Relaxed surfaces of ZnGa11Al6Ni18 (Pm)

Miller indices refer to the conventional cell with roughly a = 8.1 Å, b = 8.7 Å, c = 6.4 Å, beta = 108.4°. A slab's termination, or an adsorbate's site, needn't be the most stable one. Unless it was free, the lattice is the bulk crystal's, which may come from another functional.

A (231) slab with H added as an adsorbate (Al24Ga44HNi72Zn4), relaxed in r2SCAN with the first 72 atoms held:
145
Lattice="12.1748 0 0 -0.0001 17.247 0 0 0 20.155" pbc="T T F"
Ga 8.128 0.009 5.606
Ga 4.083 2.877 5.643
Ga 8.1 2.872 5.62
Ga 12.16 5.7 5.645
Ga 4.096 5.786 5.613
Ga 0.038 8.609 5.638
Ga 8.133 8.659 5.626
Ga 0.006 11.531 5.632
Ga 8.127 14.334 5.59
Ga 4.083 17.21 5.588
Al 0 0.011 5.686
Al 0.027 2.866 5.695
Ga 8.134 5.762 5.686
Al 4.053 8.63 5.718
Al 4.075 11.495 5.697
Zn 8.137 11.48 5.672
Al 0.025 14.391 5.704
Al 4.061 14.362 5.72
Ni 2.071 1.417 5.899
Ni 6.09 1.434 5.878
Ni 10.137 1.455 5.909
Ni 2.068 4.338 5.902
Ni 6.096 4.317 5.874
Ni 10.132 4.288 5.864
Ni 2.028 7.163 5.883
Ni 6.119 7.194 5.882
Ni 10.163 7.193 5.865
Ni 6.088 10 5.889
Ni 10.203 10.008 5.911
Ni 2.017 10.075 5.882
Ni 2.038 12.924 5.892
Ni 6.094 12.972 5.912
Ni 10.171 12.968 5.892
Ni 2.049 15.824 5.892
Ni 6.122 15.824 5.907
Ni 10.129 15.826 5.894
Ga 6.117 0.028 7.825
Ga 10.179 0.009 7.83
Ni 4.057 1.419 7.796
Ni 8.147 1.449 7.807
Ni 0.013 1.459 7.784
Ga 2.052 2.873 7.806
Al 6.089 2.883 7.816
Ga 10.165 2.917 7.817
Ni 0.06 4.294 7.822
Ni 4.071 4.322 7.81
Ni 8.095 4.286 7.794
Zn 10.158 5.735 7.81
Ga 2.057 5.777 7.827
Al 6.095 5.751 7.81
Ni 0.037 7.189 7.794
Ni 4.079 7.202 7.818
Ni 8.104 7.208 7.81
Al 2.048 8.632 7.799
Al 6.09 8.618 7.814
Ga 10.162 8.584 7.814
Ni 0.001 10.069 7.812
Ni 4.066 10.051 7.805
Al 2.042 11.5 7.805
Ga 6.111 11.467 7.769
Ga 10.137 11.506 7.788
Ni 0.01 12.947 7.827
Ni 4.073 12.92 7.812
Ni 8.113 12.938 7.834
Al 2.046 14.367 7.8
Ga 6.096 14.371 7.82
Ga 10.146 14.368 7.798
Ni 4.072 15.828 7.811
Ni 8.131 15.818 7.798
Ni 12.172 15.784 7.776
Ga 2.001 17.216 7.82
Ni 8.142 10.043 7.857
Al 8.14 0.014 9.825
Ni 2.063 1.455 9.776
Ni 6.096 1.453 9.817
Ni 10.147 1.456 9.801
Al 4.07 2.907 9.816
Al 8.125 2.866 9.842
Ni 2.031 4.324 9.796
Ni 6.098 4.305 9.798
Ni 10.167 4.296 9.831
Ga 8.144 5.717 9.783
Al 4.073 5.75 9.84
Ga 12.159 5.754 9.817
Ni 2.044 7.197 9.807
Ni 6.1 7.157 9.803
Ni 10.141 7.195 9.819
Ga 0.009 8.609 9.801
Al 4.082 8.598 9.832
Ni 2.041 10.035 9.786
Ni 6.1 10.073 9.791
Ni 10.147 10.063 9.786
Ga 0.031 11.495 9.849
Ga 4.048 11.454 9.85
Ga 8.132 11.52 9.848
Ni 2.053 12.938 9.789
Ni 6.089 12.92 9.776
Ni 10.166 12.939 9.794
Ga 0.044 14.421 9.821
Ga 4.079 14.381 9.836
Al 8.125 14.382 9.838
Ni 6.113 15.834 9.794
Ni 10.14 15.789 9.784
Zn 0.025 17.242 9.831
Ga 4.078 0.032 9.861
Ga 0.018 2.847 9.853
Ga 8.109 8.615 9.852
Ni 2.114 15.799 9.856
Ni 4.034 1.515 11.732
Ni 0.004 4.332 11.75
Ni 8.137 4.335 11.747
Ni 8.102 7.131 11.731
Ni 0.025 7.193 11.737
Ni 12.171 10 11.714
Ni 8.091 10.078 11.743
Ni 4.086 12.928 11.712
Ni 8.112 12.932 11.749
Ni 12.171 12.979 11.711
Ni 8.142 15.832 11.715
Ni 8.15 1.43 11.762
Ni 12.158 1.458 11.784
Ni 4.046 4.318 11.762
Ni 4.071 7.178 11.772
Ni 4.111 10.002 11.758
Ni 0.038 15.782 11.775
Ni 4.045 15.826 11.813
Al 6.106 0.01 11.915
Al 6.105 2.871 11.914
Al 10.129 8.631 11.919
Al 10.17 11.49 11.93
Al 6.111 14.394 11.878
Al 10.141 14.359 11.911
Ga 1.995 0.033 11.961
Ga 2.022 2.893 12
Ga 10.137 2.891 11.996
Ga 6.075 5.706 12.015
Ga 2.043 5.76 11.983
Ga 10.163 5.785 12.031
Ga 2.059 8.649 12.011
Ga 6.102 8.603 11.992
Zn 2.035 11.478 11.966
Ga 2.041 14.313 12.043
Ga 10.18 17.213 11.95
Ga 6.08 11.527 12.06
H 5.046 15.966 12.977

A (231) slab with Cl added as an adsorbate (Al24ClGa44Ni72Zn4), relaxed in r2SCAN with the first 72 atoms held:
145
Lattice="12.1748 0 0 -0.0001 17.247 0 0 0 20.155" pbc="T T F"
Ga 2.039 2.88 5.646
Ga 10.143 2.882 5.639
Ga 6.074 5.709 5.629
Ga 10.167 5.783 5.604
Ga 6.1 8.608 5.649
Ga 2.061 8.657 5.627
Ga 6.08 11.534 5.59
Ga 2.05 14.331 5.584
Ga 2.019 0.008 5.658
Al 6.097 0.008 5.7
Al 6.103 2.864 5.727
Ga 2.048 5.754 5.654
Al 10.133 8.634 5.711
Zn 2.042 11.488 5.673
Al 10.171 11.494 5.699
Al 6.107 14.395 5.724
Al 10.137 14.362 5.712
Ga 10.175 17.217 5.684
Ni 0.002 1.448 5.869
Ni 8.15 1.432 5.889
Ni 4.047 1.461 5.892
Ni 0.01 4.319 5.905
Ni 4.05 4.314 5.894
Ni 8.138 4.332 5.894
Ni 8.103 7.14 5.914
Ni 0.028 7.186 5.902
Ni 4.07 7.184 5.884
Ni -0.001 10.014 5.92
Ni 4.11 10.015 5.894
Ni 8.096 10.078 5.902
Ni 8.116 12.933 5.894
Ni 0.004 12.984 5.916
Ni 4.085 12.954 5.918
Ni 0.034 15.79 5.863
Ni 4.043 15.81 5.901
Ni 8.131 15.826 5.903
Ga 4.085 0.028 7.799
Al 8.123 0.002 7.816
Ni 2.064 1.44 7.832
Ni 6.107 1.453 7.808
Ni 10.131 1.459 7.816
Ga 0.015 2.835 7.812
Al 4.075 2.883 7.827
Al 8.118 2.869 7.812
Ni 2.029 4.32 7.814
Ni 6.094 4.302 7.821
Ni 10.169 4.294 7.769
Al 4.069 5.751 7.821
Ga 12.164 5.757 7.838
Ni 2.037 7.198 7.799
Ni 6.1 7.171 7.814
Ni 10.141 7.189 7.792
Ga -0.001 8.619 7.828
Al 4.074 8.618 7.826
Ga 8.124 8.622 7.806
Ni 6.099 10.079 7.815
Ni 10.159 10.069 7.827
Ga 0.031 11.507 7.795
Ga 4.028 11.467 7.805
Ga 8.144 11.526 7.801
Ni 6.084 12.917 7.83
Ni 10.174 12.947 7.819
Ni 2.041 12.957 7.842
Ga 0.018 14.415 7.809
Ga 4.079 14.371 7.82
Al 8.117 14.381 7.81
Ni 2.087 15.792 7.804
Ni 6.098 15.82 7.816
Ni 10.122 15.784 7.832
Zn 0.011 17.233 7.816
Ga 8.138 5.718 7.857
Ni 2.024 10.035 7.85
Ga 10.161 0.026 9.81
Ga 6.119 0.051 9.839
Ni 4.067 1.431 9.814
Ni 0.009 1.46 9.831
Ni 8.131 1.465 9.802
Ga 2.06 2.875 9.837
Al 6.086 2.887 9.845
Ga 10.152 2.916 9.82
Ni 0.042 4.282 9.795
Ni 4.072 4.321 9.81
Ni 8.096 4.284 9.822
Al 6.088 5.737 9.845
Zn 10.157 5.722 9.822
Ga 2.052 5.759 9.81
Ni 0.025 7.163 9.821
Ni 4.067 7.177 9.787
Ni 8.109 7.181 9.796
Al 2.037 8.61 9.845
Al 6.09 8.587 9.833
Ga 10.157 8.559 9.833
Ni 8.131 10.039 9.787
Ni 0.007 10.05 9.798
Al 2.005 11.499 9.842
Ni 8.108 12.93 9.812
Ni 0.013 12.977 9.783
Al 2.047 14.388 9.843
Ga 6.107 14.396 9.843
Ga 10.124 14.393 9.836
Ni 4.073 15.846 9.775
Ni 8.121 15.84 9.804
Ni 12.17 15.814 9.833
Ga 2.009 17.236 9.809
Ni 4.064 10.063 9.858
Ga 6.105 11.462 9.9
Ga 10.169 11.499 9.872
Ni 4.076 12.899 9.853
Ni 2.065 1.427 11.741
Ni 10.131 1.467 11.734
Ni 2.06 4.324 11.742
Ni 1.982 10.04 11.749
Ni 10.229 9.969 11.732
Ni 2.013 12.962 11.734
Ni 10.185 13.007 11.74
Ni 2.035 15.865 11.74
Ni 6.114 15.876 11.747
Ni 10.13 15.857 11.74
Ni 6.086 1.459 11.786
Ni 6.092 4.304 11.786
Ni 10.127 4.28 11.777
Ni 2.012 7.123 11.755
Ni 6.11 7.141 11.77
Ni 10.163 7.155 11.776
Ni 6.115 9.918 11.768
Ni 6.13 13.049 11.766
Al 12.167 0.03 11.949
Al 0.02 2.864 11.941
Al 4.027 8.568 11.879
Al 3.934 11.487 11.928
Zn 8.239 11.468 11.879
Al 0.018 14.424 11.922
Al 4.039 14.428 11.866
Ga 8.127 0.026 12.041
Ga 4.073 2.878 12.011
Ga 8.1 2.876 12.033
Ga 8.132 5.746 11.962
Ga 12.155 5.68 11.999
Ga 4.084 5.765 12.035
Ga 0.032 8.568 12.004
Ga 8.151 8.607 11.998
Ga 0.002 11.539 11.996
Ga 8.149 14.389 12.034
Ga 4.075 17.233 12.056
Cl 5.544 11.536 13.57

A (231) slab with Cl added as an adsorbate (Al24ClGa44Ni72Zn4), relaxed in r2SCAN with the first 72 atoms held:
145
Lattice="12.1748 0 0 -0.0001 17.247 0 0 0 20.155" pbc="T T F"
Ga 8.128 0.009 5.606
Ga 4.083 2.877 5.643
Ga 8.1 2.872 5.62
Ga 12.16 5.7 5.645
Ga 4.096 5.786 5.613
Ga 0.038 8.609 5.638
Ga 8.133 8.659 5.626
Ga 0.006 11.531 5.632
Ga 8.127 14.334 5.59
Ga 4.083 17.21 5.588
Al 0 0.011 5.686
Al 0.027 2.866 5.695
Ga 8.134 5.762 5.686
Al 4.053 8.63 5.718
Al 4.075 11.495 5.697
Zn 8.137 11.48 5.672
Al 0.025 14.391 5.704
Al 4.061 14.362 5.72
Ni 2.071 1.417 5.899
Ni 6.09 1.434 5.878
Ni 10.137 1.455 5.909
Ni 2.068 4.338 5.902
Ni 6.096 4.317 5.874
Ni 10.132 4.288 5.864
Ni 2.028 7.163 5.883
Ni 6.119 7.194 5.882
Ni 10.163 7.193 5.865
Ni 6.088 10 5.889
Ni 10.203 10.008 5.911
Ni 2.017 10.075 5.882
Ni 2.038 12.924 5.892
Ni 6.094 12.972 5.912
Ni 10.171 12.968 5.892
Ni 2.049 15.824 5.892
Ni 6.122 15.824 5.907
Ni 10.129 15.826 5.894
Ga 6.117 0.028 7.825
Ga 10.179 0.009 7.83
Ni 4.057 1.419 7.796
Ni 8.147 1.449 7.807
Ni 0.013 1.459 7.784
Ga 2.052 2.873 7.806
Al 6.089 2.883 7.816
Ga 10.165 2.917 7.817
Ni 0.06 4.294 7.822
Ni 4.071 4.322 7.81
Ni 8.095 4.286 7.794
Zn 10.158 5.735 7.81
Ga 2.057 5.777 7.827
Al 6.095 5.751 7.81
Ni 0.037 7.189 7.794
Ni 4.079 7.202 7.818
Ni 8.104 7.208 7.81
Al 2.048 8.632 7.799
Al 6.09 8.618 7.814
Ga 10.162 8.584 7.814
Ni 0.001 10.069 7.812
Ni 4.066 10.051 7.805
Al 2.042 11.5 7.805
Ga 6.111 11.467 7.769
Ga 10.137 11.506 7.788
Ni 0.01 12.947 7.827
Ni 4.073 12.92 7.812
Ni 8.113 12.938 7.834
Al 2.046 14.367 7.8
Ga 6.096 14.371 7.82
Ga 10.146 14.368 7.798
Ni 4.072 15.828 7.811
Ni 8.131 15.818 7.798
Ni 12.172 15.784 7.776
Ga 2.001 17.216 7.82
Ni 8.142 10.043 7.857
Zn 0.007 0.014 9.823
Ga 4.061 0.043 9.845
Al 8.123 0.02 9.827
Ni 2.05 1.458 9.783
Ni 6.094 1.456 9.809
Ni 10.135 1.463 9.797
Ga 0.011 2.846 9.848
Al 4.066 2.895 9.824
Al 8.116 2.866 9.837
Ni 2.03 4.315 9.795
Ni 6.09 4.302 9.796
Ni 10.159 4.288 9.831
Al 4.068 5.74 9.838
Ga 8.136 5.706 9.78
Ga 12.156 5.739 9.811
Ni 6.092 7.147 9.804
Ni 2.041 7.18 9.801
Ni 10.134 7.172 9.799
Ga 0.004 8.597 9.818
Al 4.072 8.588 9.828
Ga 8.108 8.597 9.84
Ni 2.029 10.033 9.798
Ni 6.094 10.055 9.796
Ni 10.153 10.082 9.842
Ga 8.098 11.521 9.834
Ni 2.028 12.944 9.805
Ni 6.085 12.946 9.786
Ni 10.165 12.923 9.847
Ga 0.02 14.428 9.837
Ga 4.051 14.39 9.813
Al 8.114 14.408 9.833
Ni 2.061 15.816 9.799
Ni 6.086 15.844 9.802
Ni 10.125 15.81 9.77
Ga 0.022 11.495 9.874
Ga 4.058 11.465 9.851
Ni 8.129 4.321 11.748
Ni 0.014 7.133 11.74
Ni 8.085 7.101 11.725
Ni 0.021 9.924 11.748
Ni 4.131 9.983 11.75
Ni 8.06 10.05 11.725
Ni 4.095 12.994 11.717
Ni 8.089 12.965 11.726
Ni 0.029 13.06 11.748
Ni 4.036 15.835 11.733
Ni 8.112 15.862 11.736
Ni 8.14 1.442 11.758
Ni 4.035 1.473 11.753
Ni 12.168 1.465 11.786
Ni 0.001 4.31 11.754
Ni 4.04 4.303 11.763
Ni 4.069 7.155 11.77
Ni 0.019 15.847 11.773
Al 6.082 0.026 11.936
Al 6.094 2.864 11.911
Al 10.1 8.568 11.878
Zn 2.138 11.48 11.877
Al 10.025 11.489 11.919
Al 6.096 14.426 11.91
Al 10.113 14.424 11.875
Ga 2.011 0.024 11.986
Ga 2.03 2.883 12.008
Ga 10.134 2.885 12.005
Ga 2.04 5.743 11.99
Ga 6.065 5.688 12.019
Ga 10.153 5.762 12.037
Ga 2.076 8.608 11.996
Ga 6.094 8.573 11.996
Ga 6.073 11.541 12.042
Ga 2.058 14.383 12.038
Ga 10.163 17.239 11.962
Cl 11.643 11.499 13.563

A (231) slab with Cl added as an adsorbate (Al24ClGa44Ni72Zn4), relaxed in r2SCAN with the first 72 atoms held:
145
Lattice="12.1748 0 0 -0.0001 17.247 0 0 0 20.155" pbc="T T F"
Ga 2.039 2.88 5.646
Ga 10.143 2.882 5.639
Ga 6.074 5.709 5.629
Ga 10.167 5.783 5.604
Ga 6.1 8.608 5.649
Ga 2.061 8.657 5.627
Ga 6.08 11.534 5.59
Ga 2.05 14.331 5.584
Ga 2.019 0.008 5.658
Al 6.097 0.008 5.7
Al 6.103 2.864 5.727
Ga 2.048 5.754 5.654
Al 10.133 8.634 5.711
Zn 2.042 11.488 5.673
Al 10.171 11.494 5.699
Al 6.107 14.395 5.724
Al 10.137 14.362 5.712
Ga 10.175 17.217 5.684
Ni 0.002 1.448 5.869
Ni 8.15 1.432 5.889
Ni 4.047 1.461 5.892
Ni 0.01 4.319 5.905
Ni 4.05 4.314 5.894
Ni 8.138 4.332 5.894
Ni 8.103 7.14 5.914
Ni 0.028 7.186 5.902
Ni 4.07 7.184 5.884
Ni -0.001 10.014 5.92
Ni 4.11 10.015 5.894
Ni 8.096 10.078 5.902
Ni 8.116 12.933 5.894
Ni 0.004 12.984 5.916
Ni 4.085 12.954 5.918
Ni 0.034 15.79 5.863
Ni 4.043 15.81 5.901
Ni 8.131 15.826 5.903
Ga 4.085 0.028 7.799
Al 8.123 0.002 7.816
Ni 2.064 1.44 7.832
Ni 6.107 1.453 7.808
Ni 10.131 1.459 7.816
Ga 0.015 2.835 7.812
Al 4.075 2.883 7.827
Al 8.118 2.869 7.812
Ni 2.029 4.32 7.814
Ni 6.094 4.302 7.821
Ni 10.169 4.294 7.769
Al 4.069 5.751 7.821
Ga 12.164 5.757 7.838
Ni 2.037 7.198 7.799
Ni 6.1 7.171 7.814
Ni 10.141 7.189 7.792
Ga -0.001 8.619 7.828
Al 4.074 8.618 7.826
Ga 8.124 8.622 7.806
Ni 6.099 10.079 7.815
Ni 10.159 10.069 7.827
Ga 0.031 11.507 7.795
Ga 4.028 11.467 7.805
Ga 8.144 11.526 7.801
Ni 6.084 12.917 7.83
Ni 10.174 12.947 7.819
Ni 2.041 12.957 7.842
Ga 0.018 14.415 7.809
Ga 4.079 14.371 7.82
Al 8.117 14.381 7.81
Ni 2.087 15.792 7.804
Ni 6.098 15.82 7.816
Ni 10.122 15.784 7.832
Zn 0.011 17.233 7.816
Ga 8.138 5.718 7.857
Ni 2.024 10.035 7.85
Ga 6.109 0.024 9.837
Ni 4.053 1.414 9.83
Ni 8.127 1.44 9.802
Al 6.097 2.888 9.842
Ga 10.123 2.916 9.813
Ni 4.055 4.336 9.828
Ni 8.092 4.311 9.826
Ga 2.047 5.781 9.829
Al 6.079 5.761 9.844
Zn 10.159 5.751 9.812
Ni 0.024 7.198 9.801
Ni 4.067 7.205 9.8
Ni 8.103 7.209 9.805
Al 6.087 8.609 9.819
Ga 10.159 8.586 9.831
Ni 8.137 10.046 9.776
Ni 0.005 10.077 9.793
Ni 4.054 10.055 9.806
Al 2.027 11.5 9.847
Ni 4.067 12.91 9.796
Ni 8.114 12.926 9.796
Ni 0.011 12.951 9.776
Ga 6.105 14.377 9.824
Ga 10.127 14.367 9.836
Ni 4.073 15.816 9.79
Ni 8.116 15.811 9.811
Ni 12.17 15.776 9.818
Ga 2.004 17.214 9.829
Ga 10.165 17.244 9.799
Ni 0.016 1.475 9.891
Ga 2.053 2.871 9.872
Ni 0.047 4.267 9.856
Al 2.035 8.638 9.854
Ga 6.105 11.461 9.873
Ga 10.149 11.499 9.873
Al 2.046 14.358 9.855
Ni 10.095 1.417 11.71
Ni 6.076 10 11.747
Ni 10.194 10.01 11.74
Ni 6.084 12.963 11.724
Ni 10.161 12.968 11.75
Ni 6.118 15.799 11.744
Ni 10.105 15.798 11.736
Ni 2.116 1.339 11.773
Ni 6.112 1.402 11.773
Ni 10.092 4.327 11.751
Ni 2.118 4.406 11.767
Ni 6.117 4.358 11.776
Ni 2.012 7.203 11.764
Ni 6.111 7.218 11.764
Ni 10.134 7.218 11.771
Ni 2.006 10.086 11.767
Ni 2.029 12.913 11.757
Ni 2.037 15.788 11.751
Ga 4.184 2.876 11.886
Al 12.031 2.869 11.946
Ga 12.125 5.759 11.934
Al 4.042 8.641 11.918
Al 4.068 11.494 11.939
Al 4.056 14.35 11.912
Al 0.012 14.378 11.921
Al 12.142 17.2 11.899
Ga 8.096 2.874 12.004
Ga 4.104 5.824 12.04
Ga 8.122 5.794 11.963
Ga 0.023 8.622 12.004
Ga 8.119 8.671 12.018
Zn 8.127 11.478 11.969
Ga 12.168 11.533 12.013
Ga 8.119 17.225 12.041
Ga 8.115 14.319 12.055
Ga 4.095 17.169 12.06
Cl 1.377 2.871 13.628
